Relaxed structures: F-43m ZnS(100) on P-43m Cu3VS4(100)

4 cells of ZnS(100) on 2 of Cu3VS4(100), with [011] along [011]; the film is strained by −0.5% and −0.5% in the plane and +0.7% along its normal. The learned potential PET-MAD placed the film on the substrate, for up to three pairs of terminations. DFT then relaxed up to 6 Å on each side of the interface, with the rest of the substrate held and the rest of the film rigid, and the same atoms of each slab alone.

The interface (30 Cu, 68 S, 10 V and 28 Zn atoms), relaxed in r2SCAN+rVV10:
136
Lattice="5.3421 5.3421 0 -5.3421 5.3421 0 0 0 57.6" pbc="T T F"
Cu 2.665 2.666 6.71
S -1.421 3.92 7.845
S 1.411 6.751 7.846
S 1.368 1.368 7.872
S -1.375 9.304 7.872
Cu -0.009 2.705 9.138
Cu -2.638 5.33 9.137
Cu 2.629 5.346 9.14
Cu 0.004 7.966 9.14
V 2.668 8.008 9.085
V -2.674 8.008 9.19
S 1.396 3.938 10.434
S -1.406 6.737 10.435
S 3.941 6.736 10.394
S 1.395 9.279 10.394
Cu -2.669 2.671 11.798
Cu 2.669 2.674 11.834
S 1.397 1.397 13.214
S -1.397 3.945 13.214
S 3.945 3.945 13.214
S 1.397 6.739 13.214
V -2.671 2.671 14.489
Cu 0 2.671 14.489
V 2.671 2.671 14.489
Cu -2.671 5.342 14.489
Cu 2.671 5.342 14.489
Cu 0 8.013 14.489
S -1.397 1.397 15.763
S -3.945 3.945 15.763
S 1.397 3.945 15.763
S -1.397 6.739 15.763
Cu -2.671 2.671 17.16
Cu 2.671 2.671 17.16
S 1.397 1.397 18.556
S -1.397 3.945 18.556
S 3.945 3.945 18.556
S 1.397 6.739 18.556
V -2.671 2.671 19.831
Cu 0 2.671 19.831
V 2.671 2.671 19.831
Cu -2.671 5.342 19.831
Cu 2.671 5.342 19.831
Cu 0 8.013 19.831
S -1.397 1.397 21.105
S -3.945 3.945 21.105
S 1.397 3.945 21.105
S -1.397 6.739 21.105
Cu -2.671 2.671 22.502
Cu 2.671 2.671 22.502
S 1.397 1.397 23.899
S -1.397 3.945 23.899
S 3.945 3.945 23.899
S 1.397 6.739 23.899
V -2.671 2.671 25.173
Cu 0 2.671 25.173
V 2.671 2.671 25.173
Cu -2.671 5.342 25.173
Cu 2.671 5.342 25.173
Cu 0 8.013 25.173
S -1.397 1.397 26.447
S -3.945 3.945 26.447
S 1.397 3.945 26.447
S -1.397 6.739 26.447
Cu -2.668 2.674 27.827
Cu 2.674 2.675 27.855
S -1.394 3.952 29.207
S 1.398 6.745 29.209
S 1.408 1.412 29.257
S 3.938 3.944 29.255
V -2.669 2.678 30.478
Cu 0.006 2.703 30.498
Cu 2.648 5.345 30.498
Cu -2.642 5.353 30.496
Cu -0.001 7.997 30.497
V 2.673 2.678 30.558
S -1.4 1.41 31.761
S -3.938 3.949 31.76
S 1.385 3.967 31.777
S -1.379 6.732 31.776
Cu -2.668 2.681 33.164
Zn 0.001 5.353 33.345
Zn 0.004 0.008 33.786
S 1.476 1.484 34.347
S 3.871 3.878 34.347
S -1.365 3.986 34.457
S 1.369 6.718 34.456
Zn 0.06 2.651 35.768
Zn 2.704 5.294 35.768
Zn -2.699 5.411 35.769
Zn -0.056 8.053 35.768
S -1.328 1.341 37.102
S -4.01 4.022 37.102
S 1.339 4.016 37.135
S -1.334 6.689 37.136
Zn 0.002 0.011 38.468
Zn -2.669 2.682 38.457
Zn 2.674 2.682 38.48
Zn 0.003 5.352 38.476
S 1.338 1.346 39.82
S -1.333 4.017 39.82
S 4.009 4.017 39.82
S 1.338 6.688 39.82
Zn 0.002 2.682 41.172
Zn -2.669 5.353 41.172
Zn 2.673 5.353 41.172
Zn 0.002 8.024 41.172
S -1.333 1.346 42.524
S -4.004 4.017 42.524
S 1.338 4.017 42.524
S -1.333 6.688 42.524
Zn 0.002 0.011 43.876
Zn -2.669 2.682 43.876
Zn 2.673 2.682 43.876
Zn 0.002 5.353 43.876
S 1.338 1.346 45.228
S -1.333 4.017 45.228
S 4.009 4.017 45.228
S 1.338 6.688 45.228
Zn 0.003 2.682 46.578
Zn -2.667 5.354 46.558
Zn 2.675 5.354 46.558
Zn 0.003 8.024 46.578
S -3.993 4.028 47.927
S 1.349 4.028 47.927
S -1.34 6.677 47.927
S 4.002 6.677 47.927
Zn 0.008 0.014 49.291
Zn -2.664 2.686 49.287
Zn 2.678 2.686 49.287
Zn 0.008 5.356 49.291
S 1.184 1.511 50.69
S -1.183 3.873 50.688
S 1.184 6.853 50.69
S -1.183 9.215 50.688
Zn -2.675 5.36 50.898
Zn 2.667 5.36 50.898

The strained slab of F-43m ZnS(100) alone (28 S and 28 Zn atoms), relaxed in r2SCAN+rVV10:
56
Lattice="5.3421 5.3421 0 -5.3421 5.3421 0 0 0 30.24" pbc="T T F"
Zn 0.003 0.015 6.727
Zn 0.002 5.357 6.727
S 1.495 1.507 6.946
S -1.49 3.864 6.947
S 3.853 3.865 6.947
S 1.495 6.849 6.946
Zn 0.002 2.685 8.344
Zn -2.669 5.356 8.344
Zn 2.673 5.356 8.344
Zn 0.002 8.027 8.344
S -1.323 1.34 9.714
S -4.012 4.028 9.714
S 1.33 4.028 9.714
S -1.323 6.682 9.714
Zn 0.003 0.013 11.073
Zn -2.668 2.684 11.056
Zn 2.674 2.684 11.056
Zn 0.003 5.355 11.073
S 1.34 1.347 12.415
S -1.331 4.018 12.415
S 4.011 4.018 12.415
S 1.34 6.689 12.415
Zn 0.005 2.683 13.767
Zn -2.666 5.354 13.767
Zn 2.676 5.354 13.767
Zn 0.005 8.025 13.767
S -1.331 1.347 15.119
S -4.002 4.018 15.119
S 1.34 4.018 15.119
S -1.331 6.689 15.119
Zn 0.005 0.011 16.472
Zn -2.666 2.683 16.472
Zn 2.676 2.683 16.472
Zn 0.005 5.354 16.472
S 1.34 1.347 17.824
S -1.331 4.018 17.824
S 4.011 4.018 17.824
S 1.34 6.689 17.824
Zn 0.005 2.683 19.174
Zn -2.665 5.354 19.154
Zn 2.677 5.354 19.154
Zn 0.005 8.025 19.174
S -3.991 4.029 20.522
S 1.351 4.029 20.522
S -1.338 6.678 20.523
S 4.004 6.678 20.523
Zn 0.011 0.015 21.886
Zn -2.662 2.687 21.883
Zn 2.681 2.687 21.883
Zn 0.011 5.357 21.886
S 1.186 1.511 23.285
S -1.181 3.874 23.283
S 1.186 6.854 23.285
S -1.181 9.216 23.283
Zn -2.673 5.36 23.493
Zn 2.669 5.36 23.493

The interface (30 Cu, 68 S, 10 V and 28 Zn atoms), relaxed in r2SCAN+rVV10:
136
Lattice="5.3421 5.3421 0 -5.3421 5.3421 0 0 0 60.48" pbc="T T F"
Cu 2.665 2.666 6.752
S 1.368 1.368 7.914
S -1.421 3.92 7.887
S 1.411 6.751 7.888
S -1.375 9.304 7.915
V 2.668 8.008 9.127
Cu -0.009 2.705 9.18
Cu -2.638 5.33 9.179
Cu 2.629 5.346 9.182
V -2.674 8.008 9.232
Cu 0.004 7.966 9.182
S 3.941 6.736 10.436
S 1.395 9.279 10.437
S 1.396 3.938 10.476
S -1.406 6.737 10.477
Cu -2.669 2.671 11.84
Cu 2.669 2.674 11.876
S 1.397 1.397 13.257
S -1.397 3.945 13.257
S 3.945 3.945 13.257
S 1.397 6.739 13.257
V -2.671 2.671 14.531
Cu 0 2.671 14.531
V 2.671 2.671 14.531
Cu -2.671 5.342 14.531
Cu 2.671 5.342 14.531
Cu 0 8.013 14.531
S -1.397 1.397 15.805
S -3.945 3.945 15.805
S 1.397 3.945 15.805
S -1.397 6.739 15.805
Cu -2.671 2.671 17.202
Cu 2.671 2.671 17.202
S 1.397 1.397 18.599
S -1.397 3.945 18.599
S 3.945 3.945 18.599
S 1.397 6.739 18.599
V -2.671 2.671 19.873
Cu 0 2.671 19.873
V 2.671 2.671 19.873
Cu -2.671 5.342 19.873
Cu 2.671 5.342 19.873
Cu 0 8.013 19.873
S -1.397 1.397 21.147
S -3.945 3.945 21.147
S 1.397 3.945 21.147
S -1.397 6.739 21.147
Cu -2.671 2.671 22.544
Cu 2.671 2.671 22.544
S 1.397 1.397 23.941
S -1.397 3.945 23.941
S 3.945 3.945 23.941
S 1.397 6.739 23.941
V -2.671 2.671 25.215
Cu 0 2.671 25.215
V 2.671 2.671 25.215
Cu -2.671 5.342 25.215
Cu 2.671 5.342 25.215
Cu 0 8.013 25.215
S -1.397 1.397 26.489
S -3.945 3.945 26.489
S 1.397 3.945 26.489
S -1.397 6.739 26.489
Cu 2.679 2.678 27.901
Cu 2.642 7.983 27.874
S -1.414 3.921 29.243
S -3.939 6.738 29.288
S 1.375 6.713 29.283
S -1.397 9.282 29.324
Cu 0.004 2.702 30.534
Cu -2.632 5.339 30.533
V 2.659 7.993 30.519
Cu 2.626 5.322 30.582
V -2.676 8 30.609
Cu -0.013 7.965 30.584
S -1.384 1.405 31.819
S -3.926 3.952 31.821
S 1.4 3.909 31.856
S -1.425 6.734 31.855
Cu -2.22 3.112 32.998
S -1.219 9.433 34.336
S -1.069 4.245 34.455
Zn 3.055 5.05 35.945
Zn -0.258 8.364 35.944
Zn -0.214 2.99 36.038
Zn -2.32 5.097 36.042
S -1.275 1.371 37.267
S -3.938 4.031 37.268
S 1.43 4.057 37.287
S -1.249 6.739 37.288
Zn -2.602 2.704 38.645
Zn -5.243 5.407 38.628
Zn 0.104 5.411 38.641
Zn -2.597 8.053 38.654
S -1.25 4.057 39.982
S -3.925 6.724 39.998
S 1.421 6.728 40.006
S -1.245 9.404 39.988
Zn 0.085 2.721 41.345
Zn -2.586 5.392 41.345
Zn 2.756 5.392 41.345
Zn 0.085 8.063 41.345
S -1.25 1.385 42.697
S -3.922 4.056 42.697
S 1.421 4.056 42.697
S -1.25 6.727 42.697
Zn -2.586 2.721 44.049
Zn -5.257 5.392 44.049
Zn 0.085 5.392 44.049
Zn -2.586 8.063 44.049
S -1.25 4.056 45.401
S -3.921 6.727 45.401
S 1.421 6.727 45.401
S -1.25 9.398 45.401
Zn 0.085 2.721 46.753
Zn -2.586 5.392 46.753
Zn 2.756 5.392 46.753
Zn 0.085 8.063 46.753
S -1.25 1.385 48.089
S -3.922 4.056 48.117
S 1.421 4.056 48.117
S -1.25 6.728 48.089
Zn -2.566 2.705 49.454
Zn -5.272 5.411 49.453
Zn 0.07 5.411 49.453
Zn -2.566 8.047 49.454
S -1.248 4.059 50.816
S -3.922 6.73 50.816
S 1.42 6.73 50.816
S -1.249 9.401 50.816
Zn 0.401 3.041 52.092
Zn -2.9 5.083 52.089
Zn 2.442 5.083 52.089
Zn 0.401 8.383 52.092
S -3.914 4.058 53.703
S 1.428 4.058 53.703

The strained slab of F-43m ZnS(100) alone (28 S and 28 Zn atoms), relaxed in r2SCAN+rVV10:
56
Lattice="5.3421 5.3421 0 -5.3421 5.3421 0 0 0 33.6" pbc="T T F"
S -1.264 4.039 7.125
S -1.264 9.381 7.126
Zn -0.247 3.029 8.751
Zn -2.274 5.056 8.752
Zn 3.068 5.056 8.753
Zn -0.246 8.37 8.752
S -1.259 1.37 10.032
S -3.931 4.041 10.033
S 1.41 4.04 10.033
S -1.26 6.712 10.033
Zn -2.614 2.687 11.395
Zn -5.25 5.393 11.396
Zn 0.092 5.393 11.396
Zn -2.614 8.029 11.395
S -1.26 4.038 12.736
S -1.26 9.381 12.736
S -3.93 6.71 12.756
S 1.412 6.71 12.756
Zn 0.076 2.703 14.096
Zn -2.595 5.374 14.096
Zn 2.747 5.374 14.096
Zn 0.076 8.045 14.096
S -1.259 1.367 15.448
S -3.93 4.038 15.448
S 1.412 4.038 15.448
S -1.259 6.709 15.448
Zn -2.595 2.703 16.8
Zn -5.266 5.374 16.8
Zn 0.076 5.374 16.8
Zn -2.595 8.045 16.8
S -1.259 4.038 18.152
S -3.93 6.709 18.152
S 1.412 6.709 18.152
S -1.259 9.38 18.152
Zn 0.076 2.703 19.504
Zn -2.595 5.374 19.504
Zn 2.747 5.374 19.504
Zn 0.076 8.045 19.504
S -1.259 1.367 20.84
S -1.259 6.71 20.84
S -3.931 4.038 20.868
S 1.412 4.038 20.868
Zn -2.575 2.687 22.205
Zn -5.281 5.393 22.204
Zn 0.062 5.393 22.204
Zn -2.575 8.029 22.205
S -1.258 4.041 23.567
S -3.931 6.712 23.567
S 1.411 6.712 23.567
S -1.257 9.383 23.567
Zn 0.392 3.023 24.843
Zn -2.909 5.065 24.84
Zn 2.433 5.065 24.84
Zn 0.392 8.365 24.843
S -3.924 4.04 26.454
S 1.419 4.04 26.454
